Relaxed structures: I4/mcm Mo5Si3(110) on I4/mcm W5Si3(110)

1 cell of Mo5Si3(110) on 1 of W5Si3(110), with [001] along [001]; the film is strained by +0.7% and −0.4% in the plane and +0.1% along its normal. The learned potential PET-MAD placed the film on the substrate, for up to three pairs of terminations. DFT then relaxed up to 6 Å on each side of the interface, with the rest of the substrate held and the rest of the film rigid, and the same atoms of each slab alone.

The interface (20 Mo, 24 Si and 20 W atoms), relaxed in r2SCAN+rVV10:
64
Lattice="4.9253 0 0 2.4627 6.785 0 0 0 40.32" pbc="T T F"
Si 1.227 0.006 7.069
Si 3.688 0.001 7.075
W 4.926 2.028 8.181
Si 2.46 3.393 8.169
W 4.921 4.762 8.182
W 2.463 1.05 9.127
W 2.463 5.735 9.127
Si 4.926 1.096 10.512
Si 4.929 5.688 10.512
W 3.695 3.393 10.557
W 6.156 3.393 10.558
W 2.463 0.999 11.879
W 2.466 5.784 11.879
Si 2.463 3.393 12.797
W 4.925 2.029 12.909
W 4.925 4.756 12.909
Si 1.231 0 13.913
Si 3.694 0 13.913
W 2.467 2.022 14.93
W 2.459 4.762 14.929
Si 4.926 3.392 15.031
W 4.925 1.007 15.941
W 4.926 5.777 15.94
Si 2.464 1.11 17.308
W 1.232 3.39 17.305
W 3.695 3.392 17.304
Si 2.463 5.672 17.308
W 4.928 1.004 18.669
W 4.925 5.778 18.67
Si 4.926 3.391 19.584
W 2.464 2.03 19.685
W 2.464 4.751 19.685
Si 3.695 6.783 20.722
Si 6.158 6.783 20.719
Mo 4.928 2.033 21.692
Mo 4.926 4.747 21.692
Si 2.464 3.39 21.823
Mo 2.467 1.006 22.736
Mo 2.462 5.773 22.735
Si 4.927 1.121 24.094
Mo 1.232 3.386 24.087
Mo 3.697 3.392 24.087
Si 4.927 5.658 24.094
Mo 2.467 0.997 25.449
Mo 2.462 5.781 25.449
Si 2.464 3.389 26.358
Mo 4.927 2.037 26.485
Mo 4.927 4.741 26.485
Si 3.696 6.781 27.489
Si 6.158 6.781 27.489
Mo 2.466 2.039 28.495
Mo 2.466 4.741 28.494
Si 4.926 3.39 28.585
Mo 4.928 1 29.534
Mo 4.929 5.781 29.536
Si 2.461 1.096 30.868
Mo 3.711 3.389 30.874
Mo 6.144 3.392 30.874
Si 2.465 5.685 30.867
Mo 4.93 1.046 32.22
Mo 4.93 5.738 32.22
Mo 2.465 2.172 33.079
Mo 2.468 4.622 33.078
Si 4.931 3.39 33.283

The strained slab of I4/mcm Mo5Si3(110) alone (20 Mo and 12 Si atoms), relaxed in r2SCAN+rVV10:
32
Lattice="4.9253 0 0 2.4627 6.785 0 0 0 25.6" pbc="T T F"
Si 3.698 6.78 6.566
Si 6.161 6.78 6.575
Si 2.467 3.387 7.489
Mo 4.938 2.042 7.574
Mo 4.921 4.732 7.574
Mo 2.461 1.033 8.576
Mo 2.472 5.74 8.576
Si 4.928 1.121 9.909
Mo 1.252 3.387 9.893
Mo 3.682 3.386 9.893
Si 4.931 5.652 9.909
Mo 2.467 0.981 11.257
Mo 2.467 5.792 11.257
Si 2.467 3.386 12.169
Mo 4.93 2.034 12.296
Mo 4.93 4.738 12.296
Si 3.698 6.779 13.3
Si 6.161 6.779 13.3
Mo 2.468 2.036 14.306
Mo 2.469 4.738 14.305
Si 4.929 3.388 14.397
Mo 4.931 0.998 15.346
Mo 4.931 5.778 15.347
Si 2.464 1.094 16.68
Mo 3.713 3.387 16.685
Mo 6.146 3.39 16.685
Si 2.467 5.683 16.678
Mo 4.933 1.043 18.032
Mo 4.933 5.735 18.031
Mo 2.468 2.17 18.89
Mo 2.471 4.62 18.889
Si 4.933 3.387 19.095

The interface (20 Mo, 24 Si and 20 W atoms), relaxed in r2SCAN+rVV10:
64
Lattice="4.9253 0 0 2.4627 6.785 0 0 0 40.32" pbc="T T F"
Si 1.232 0.001 6.707
Si 2.467 3.392 7.653
W 4.955 2.014 7.761
W 4.89 4.77 7.762
W 2.559 1.022 8.645
W 2.37 5.763 8.646
Si 4.945 1.097 10.056
W 1.239 3.382 10.068
W 3.691 3.404 10.072
Si 4.91 5.69 10.055
W 2.462 1.002 11.398
W 2.466 5.783 11.398
Si 2.463 3.393 12.318
W 4.925 2.029 12.43
W 4.925 4.756 12.43
Si 1.231 0 13.434
Si 3.694 0 13.434
W 2.463 2.029 14.438
W 2.463 4.756 14.438
Si 4.926 3.392 14.552
W 4.92 1.008 15.468
W 4.93 5.777 15.468
Si 2.462 1.114 16.826
W 1.232 3.392 16.823
W 3.694 3.39 16.822
Si 2.464 5.669 16.826
W 4.927 1.004 18.19
W 4.926 5.779 18.19
Si 4.925 3.391 19.101
W 2.463 2.028 19.204
W 2.463 4.753 19.204
Si 3.695 6.783 20.243
Si 6.157 6.783 20.241
Mo 4.927 2.035 21.212
Mo 4.925 4.746 21.212
Si 2.463 3.391 21.342
Mo 2.466 1.004 22.257
Mo 2.461 5.777 22.257
Si 4.926 1.123 23.613
Mo 1.232 3.389 23.607
Mo 3.695 3.391 23.608
Si 4.927 5.657 23.613
Mo 2.46 0.998 24.967
Mo 2.466 5.782 24.966
Si 2.463 3.39 25.877
Mo 4.926 2.037 26.006
Mo 4.926 4.741 26.006
Si 3.694 6.782 27.01
Si 6.157 6.782 27.01
Mo 2.463 2.037 28.014
Mo 2.463 4.741 28.014
Si 4.926 3.389 28.141
Mo 4.924 0.995 29.051
Mo 4.927 5.786 29.05
Si 2.492 1.104 30.393
Mo 3.706 3.381 30.404
Mo 6.146 3.399 30.399
Si 2.434 5.679 30.392
Mo 5.032 1.01 31.793
Mo 4.823 5.765 31.788
Mo 2.487 2.042 32.702
Mo 2.441 4.739 32.698
Si 4.936 3.386 32.767
Si 6.153 6.782 33.646

The strained slab of I4/mcm Mo5Si3(110) alone (20 Mo and 12 Si atoms), relaxed in r2SCAN+rVV10:
32
Lattice="4.9253 0 0 2.4627 6.785 0 0 0 26.88" pbc="T T F"
Si 3.696 6.78 6.798
Si 2.466 3.386 7.631
Mo 4.955 2.017 7.786
Mo 4.901 4.757 7.787
Mo 2.582 0.982 8.669
Mo 2.348 5.791 8.668
Mo 1.253 3.372 10.03
Mo 3.678 3.401 10.03
Si 4.953 1.117 10.068
Si 4.902 5.657 10.068
Mo 2.47 0.997 11.377
Mo 2.46 5.777 11.376
Si 2.465 3.387 12.311
Mo 4.928 2.035 12.433
Mo 4.928 4.739 12.433
Si 3.696 6.779 13.437
Si 6.159 6.779 13.437
Mo 2.465 2.035 14.441
Mo 2.465 4.739 14.441
Si 4.928 3.387 14.568
Mo 4.926 0.992 15.478
Mo 4.929 5.783 15.478
Si 2.494 1.101 16.82
Mo 3.708 3.379 16.831
Mo 6.148 3.396 16.827
Si 2.436 5.676 16.819
Mo 5.034 1.008 18.221
Mo 4.824 5.762 18.215
Mo 2.489 2.04 19.129
Mo 2.443 4.736 19.126
Si 4.938 3.383 19.194
Si 6.155 6.78 20.073

The interface (20 Mo, 24 Si and 20 W atoms), relaxed in r2SCAN+rVV10:
64
Lattice="4.9253 0 0 2.4627 6.785 0 0 0 40.32" pbc="T T F"
Si 2.461 3.393 7.081
W 4.928 2.128 7.324
W 4.926 4.659 7.324
W 2.466 1.084 8.162
W 2.466 5.706 8.159
Si 4.925 1.072 9.543
W 1.244 3.391 9.528
W 3.686 3.394 9.526
Si 4.929 5.714 9.54
W 2.465 1.014 10.861
W 2.465 5.771 10.862
Si 2.462 3.392 11.806
W 4.926 2.033 11.901
W 4.926 4.754 11.9
Si 1.231 0 12.905
Si 3.694 0 12.905
W 2.463 2.029 13.909
W 2.463 4.756 13.909
Si 4.925 3.393 14.021
W 4.926 1.01 14.932
W 4.925 5.775 14.932
Si 2.463 1.113 16.292
W 1.233 3.394 16.294
W 3.693 3.39 16.294
Si 2.463 5.671 16.292
W 4.928 1.008 17.657
W 4.923 5.776 17.657
Si 4.926 3.392 18.57
W 2.464 2.026 18.673
W 2.462 4.757 18.673
Si 3.695 6.784 19.712
Si 6.157 6.784 19.709
Mo 4.927 2.038 20.68
Mo 4.925 4.745 20.68
Si 2.463 3.391 20.809
Mo 2.465 1.007 21.726
Mo 2.462 5.776 21.725
Si 4.929 1.12 23.08
Mo 1.232 3.391 23.078
Mo 3.695 3.391 23.078
Si 4.924 5.661 23.08
Mo 2.465 0.998 24.443
Mo 2.462 5.783 24.443
Si 2.464 3.391 25.349
Mo 4.931 2.029 25.468
Mo 4.921 4.752 25.468
Si 3.695 6.783 26.479
Si 6.157 6.783 26.479
Mo 2.463 2.038 27.483
Mo 2.463 4.742 27.483
Si 4.926 3.39 27.61
Mo 4.926 0.996 28.512
Mo 4.927 5.785 28.512
Si 2.459 1.103 29.879
Mo 3.695 3.39 29.864
Mo 6.153 3.392 29.865
Si 2.465 5.68 29.879
Mo 4.923 1.029 31.262
Mo 4.927 5.753 31.26
Mo 2.465 2.053 32.238
Si 4.927 3.392 32.249
Mo 2.461 4.737 32.239
Si 1.227 0.001 33.263
Si 3.691 0.002 33.271

The strained slab of I4/mcm Mo5Si3(110) alone (20 Mo and 12 Si atoms), relaxed in r2SCAN+rVV10:
32
Lattice="4.9253 0 0 2.4627 6.785 0 0 0 25.6" pbc="T T F"
Si 2.465 3.389 6.464
Mo 4.927 2.169 6.687
Mo 4.929 4.609 6.687
Mo 2.468 1.006 7.585
Mo 2.462 5.771 7.585
Si 4.927 1.112 8.909
Mo 1.248 3.388 8.911
Mo 3.681 3.389 8.912
Si 4.927 5.665 8.909
Mo 2.462 0.991 10.234
Mo 2.468 5.786 10.233
Si 2.465 3.389 11.186
Mo 4.928 2.024 11.286
Mo 4.927 4.753 11.286
Si 3.696 6.781 12.302
Si 6.159 6.781 12.302
Mo 2.465 2.036 13.306
Mo 2.465 4.74 13.306
Si 4.927 3.389 13.433
Mo 4.928 0.994 14.335
Mo 4.928 5.784 14.335
Si 2.461 1.101 15.702
Mo 3.696 3.388 15.688
Mo 6.154 3.39 15.688
Si 2.466 5.678 15.702
Mo 4.924 1.027 17.085
Mo 4.928 5.751 17.083
Mo 2.467 2.051 18.061
Si 4.928 3.39 18.072
Mo 2.463 4.735 18.062
Si 3.692 0 19.094
Si 3.691 6.784 19.086
